Relaxed structures: Fm-3m LaS(100) on I4/mcm CuAl2(110)

6 cells of LaS(100) on 5 of CuAl2(110), with [01-1] along [1-13]; the film is strained by +0.8% and −2.5% in the plane and +0.5% along its normal. The learned potential PET-MAD placed the film on the substrate, for up to three pairs of terminations. DFT then relaxed up to 6 Å on each side of the interface, with the rest of the substrate held and the rest of the film rigid, and the same atoms of each slab alone.

The interface (60 Al, 30 Cu, 24 La and 24 S atoms), relaxed in r2SCAN+rVV10:
138
Lattice="7.1868 4.2355 0 -9.5824 8.4711 0 0 0 35.84" pbc="T T F"
Al -0.008 0.748 6.633
Al -0.005 3.498 6.631
Al 4.786 3.497 6.631
Al -2.404 4.984 6.633
Al 2.387 4.984 6.633
Al -7.192 7.733 6.631
Al -2.401 7.733 6.631
Al 2.391 7.733 6.631
Al -4.8 9.219 6.633
Al -0.008 9.219 6.633
Al -2.4 2.121 7.882
Al 2.391 2.121 7.882
Al -4.796 6.357 7.882
Al -0.004 6.357 7.882
Al -2.4 10.592 7.882
Cu -3.598 4.24 8.77
Cu -1.201 4.241 8.767
Cu 1.194 4.24 8.77
Cu 3.59 4.241 8.767
Cu 5.985 4.24 8.77
Cu -8.388 8.476 8.767
Cu -5.993 8.476 8.77
Cu -3.597 8.476 8.767
Cu -1.202 8.476 8.77
Cu 1.195 8.476 8.767
Al -0.005 2.123 9.47
Al -7.192 6.359 9.47
Al -2.401 6.359 9.47
Al 2.39 6.359 9.47
Al -4.797 10.594 9.47
Al -2.398 3.469 10.864
Al 2.394 3.469 10.864
Al -4.794 5.017 10.866
Al -0.003 5.017 10.866
Al 4.788 5.017 10.866
Al -4.793 7.704 10.864
Al -0.002 7.704 10.864
Al -7.19 9.252 10.866
Al -2.399 9.252 10.866
Al -2.398 11.94 10.864
Al 0 2.118 12.191
Al -7.187 6.353 12.191
Al -2.396 6.353 12.191
Al 2.396 6.353 12.191
Al -4.791 10.589 12.191
Cu -3.586 4.217 12.971
Cu -1.195 4.228 12.964
Cu 1.193 4.247 12.976
Cu 3.591 4.245 12.991
Cu 5.988 4.236 12.979
Cu -8.383 8.462 12.989
Cu -5.987 8.463 12.977
Cu -3.598 8.481 12.965
Cu -1.206 8.492 12.971
Cu 1.198 8.472 12.997
Al 2.394 2.119 13.723
Al -4.767 6.353 13.743
Al -0.025 6.357 13.746
Al -2.376 2.116 13.79
Al -2.415 10.592 13.792
Al -0.009 0.767 15.098
Al -0.008 3.506 15.111
Al 4.799 3.47 15.099
Al 2.406 4.929 15.11
Al -2.395 4.992 15.073
Al -2.396 7.715 15.073
Al 2.389 7.737 15.092
Al -7.198 7.779 15.111
Al -4.784 9.2 15.113
Al 0.005 9.21 15.092
Al -2.352 2.123 16.508
Al 2.395 2.118 16.456
Al -0.036 6.346 16.467
Al -4.759 6.362 16.465
Al -2.437 10.585 16.508
Cu 1.209 4.199 17.23
Cu 5.99 4.238 17.213
Cu -3.596 4.281 17.172
Cu -1.212 4.291 17.248
Cu -3.578 8.412 17.248
Cu -1.197 8.429 17.173
Cu -6.001 8.505 17.235
Cu 3.618 4.162 17.298
Cu -8.41 8.55 17.296
Cu 1.197 8.473 17.345
Al 2.413 6.335 17.508
Al -7.207 6.375 17.517
Al -4.738 10.52 17.833
Al -0.055 2.189 17.852
Al -2.394 6.351 17.95
La 2.407 2.099 19.919
La 0.413 5.634 19.873
La -5.185 7.038 19.872
La -3.189 3.489 20.017
La -1.581 9.181 20.031
La 5.999 4.216 20.186
S -0.386 2.776 20.446
S -2.386 6.336 20.442
S 3.2 4.928 20.529
S -7.972 7.74 20.528
S 1.209 8.453 20.528
S -4.383 9.893 20.45
S 2.405 2.1 23.149
S 0.399 5.625 23.146
S -5.171 7.045 23.146
S -3.177 3.517 23.166
S 5.999 4.218 23.211
S -1.594 9.154 23.168
La -0.381 2.803 23.345
La -2.386 6.335 23.348
La 1.208 8.453 23.344
La -4.391 9.868 23.345
La 3.192 4.927 23.354
La -7.964 7.744 23.354
La 2.406 2.1 26.22
S -0.392 2.806 26.212
La -3.183 3.511 26.22
La 6 4.217 26.22
S 3.202 4.924 26.212
La 0.41 5.629 26.22
S -2.388 6.336 26.212
La -5.18 7.041 26.22
S -7.978 7.748 26.212
S 1.206 8.454 26.212
La -1.586 9.159 26.22
S -4.384 9.866 26.212
La -0.391 2.804 29.027
La 3.203 4.922 29.027
La -2.387 6.334 29.027
La -7.977 7.746 29.027
La 1.207 8.452 29.027
La -4.383 9.864 29.027
S 2.404 2.1 29.28
S -3.186 3.511 29.28
S 5.998 4.217 29.28
S 0.408 5.629 29.28
S -5.182 7.041 29.28
S -1.588 9.159 29.28

The strained slab of Fm-3m LaS(100) alone (24 La and 24 S atoms), relaxed in r2SCAN+rVV10:
48
Lattice="7.1868 4.2355 0 -9.5824 8.4711 0 0 0 22.4" pbc="T T F"
S -0.389 2.805 6.684
S 3.205 4.923 6.684
S -2.385 6.335 6.684
S -7.975 7.747 6.684
S 1.208 8.453 6.684
S -4.381 9.864 6.684
La 2.406 2.099 6.943
La -3.184 3.511 6.943
La 6 4.217 6.943
La 0.41 5.629 6.943
La -5.18 7.041 6.943
La -1.587 9.159 6.943
La -0.389 2.805 9.719
La 3.204 4.923 9.72
La -2.385 6.334 9.72
La -7.975 7.746 9.719
La 1.208 8.452 9.719
La -4.382 9.864 9.72
S 2.407 2.099 9.759
S -3.183 3.51 9.759
S 6 4.216 9.759
S 0.41 5.628 9.759
S -5.179 7.04 9.759
S -1.586 9.158 9.759
La 2.407 2.097 12.665
S -0.39 2.804 12.657
La -3.182 3.509 12.665
La 6.001 4.215 12.665
S 3.203 4.921 12.657
La 0.411 5.627 12.665
S -2.387 6.333 12.657
La -5.179 7.038 12.665
S -7.977 7.745 12.657
S 1.207 8.451 12.657
La -1.585 9.156 12.665
S -4.383 9.863 12.657
La -0.389 2.802 15.472
La 3.204 4.92 15.472
La -2.386 6.332 15.472
La -7.975 7.743 15.472
La 1.208 8.449 15.472
La -4.382 9.861 15.472
S 2.405 2.097 15.725
S -3.184 3.509 15.725
S 5.999 4.215 15.725
S 0.409 5.627 15.725
S -5.181 7.038 15.725
S -1.587 9.156 15.725

The interface (60 Al, 30 Cu, 24 La and 24 S atoms), relaxed in r2SCAN+rVV10:
138
Lattice="7.1868 4.2355 0 -9.5824 8.4711 0 0 0 36" pbc="T T F"
Al -0.003 2.121 6.527
Al -7.19 6.357 6.527
Al -2.399 6.357 6.527
Al 2.392 6.357 6.527
Al -4.795 10.592 6.527
Cu -3.593 4.236 6.962
Cu -1.198 4.237 6.966
Cu 1.199 4.236 6.962
Cu 3.593 4.237 6.966
Cu 5.99 4.236 6.962
Cu -8.385 8.473 6.966
Cu -5.988 8.471 6.962
Cu -3.594 8.473 6.966
Cu -1.197 8.471 6.962
Cu 1.197 8.473 6.966
Al -2.396 2.119 7.675
Al 2.395 2.119 7.675
Al -4.792 6.355 7.675
Al 0 6.355 7.675
Al -2.396 10.59 7.675
Al -0.001 0.754 9.068
Al -0.002 3.489 9.067
Al 4.79 3.489 9.067
Al -2.397 4.99 9.068
Al 2.395 4.99 9.068
Al -7.188 7.725 9.067
Al -2.397 7.725 9.067
Al 2.394 7.725 9.067
Al -4.792 9.226 9.068
Al -0.001 9.226 9.068
Al -2.395 2.118 10.401
Al 2.396 2.118 10.401
Al -4.791 6.354 10.401
Al 0 6.354 10.401
Al -2.395 10.589 10.401
Cu -3.593 4.236 11.153
Cu -1.198 4.236 11.153
Cu 1.198 4.236 11.153
Cu 3.593 4.236 11.153
Cu 5.989 4.236 11.153
Cu -8.385 8.471 11.153
Cu -5.989 8.471 11.153
Cu -3.593 8.471 11.153
Cu -1.198 8.471 11.153
Cu 1.198 8.471 11.153
Al 0 2.118 11.923
Al -7.187 6.353 11.923
Al -2.396 6.353 11.923
Al 2.396 6.353 11.923
Al -4.791 10.589 11.923
Al -2.392 3.448 13.255
Al 2.386 3.46 13.28
Al -4.792 5.023 13.256
Al 0.02 5.007 13.27
Al 4.796 4.991 13.28
Al -4.793 7.716 13.282
Al -0.017 7.699 13.27
Al -7.182 9.24 13.276
Al -2.385 9.245 13.283
Al -2.396 11.936 13.274
Al 0.023 2.114 14.704
Al 2.39 6.337 14.679
Al -2.385 6.367 14.679
Al -4.787 10.586 14.692
Al -0.015 10.589 14.709
Cu -3.591 4.234 15.29
Cu 1.201 4.231 15.396
Cu 3.599 4.21 15.416
Cu 6.002 4.224 15.367
Cu -1.19 4.252 15.353
Cu -8.381 8.47 15.384
Cu -5.996 8.479 15.374
Cu -3.592 8.49 15.422
Cu -1.194 8.472 15.396
Cu 1.197 8.452 15.353
Al -2.394 2.139 16.285
Al -4.786 6.326 16.296
Al 2.387 2.098 16.485
Al 0.005 6.352 16.486
Al -2.38 10.607 16.475
Al 0.003 0.744 17.543
Al -0.033 3.482 17.502
Al 4.797 3.522 17.541
Al -2.401 4.937 17.476
Al 2.409 5.016 17.502
Al -7.188 7.724 17.548
Al -2.396 7.685 17.506
Al 2.409 7.759 17.478
Al -4.79 9.184 17.543
Al 0.042 9.22 17.505
La -2.543 2.372 19.718
La -4.593 6.049 19.741
La -6.595 9.549 20.242
La -2.934 11.57 20.209
La 0.997 4.595 20.403
La -0.939 8.047 20.399
S 0.185 1.74 20.742
S -1.851 5.245 20.711
S -7.323 6.67 20.745
S 1.906 7.403 20.711
S 3.838 3.857 20.758
S -3.777 8.793 20.762
S 1.023 4.563 23.449
S -0.966 8.082 23.448
S -6.567 9.508 23.41
S -2.959 11.609 23.407
S -2.565 2.437 23.469
S -4.566 5.974 23.464
La 0.213 1.731 23.587
La 3.831 3.863 23.591
La -1.793 5.251 23.572
La -7.346 6.678 23.588
La 1.849 7.394 23.572
La -3.773 8.784 23.592
S 0.226 1.735 26.471
La -2.566 2.44 26.479
S 3.819 3.852 26.471
La 1.027 4.558 26.479
S -1.771 5.264 26.471
La -4.562 5.969 26.479
S -7.36 6.676 26.471
S 1.823 7.382 26.471
La -0.969 8.087 26.479
S -3.767 8.794 26.471
La -6.559 9.499 26.479
La -2.966 11.617 26.479
La 0.227 1.733 29.286
La 3.82 3.851 29.286
La -1.77 5.263 29.286
La -7.359 6.674 29.286
La 1.824 7.38 29.286
La -3.766 8.792 29.286
S -2.568 2.44 29.538
S 1.025 4.558 29.538
S -4.564 5.969 29.538
S -0.971 8.087 29.538
S -6.561 9.499 29.538
S -2.967 11.617 29.538
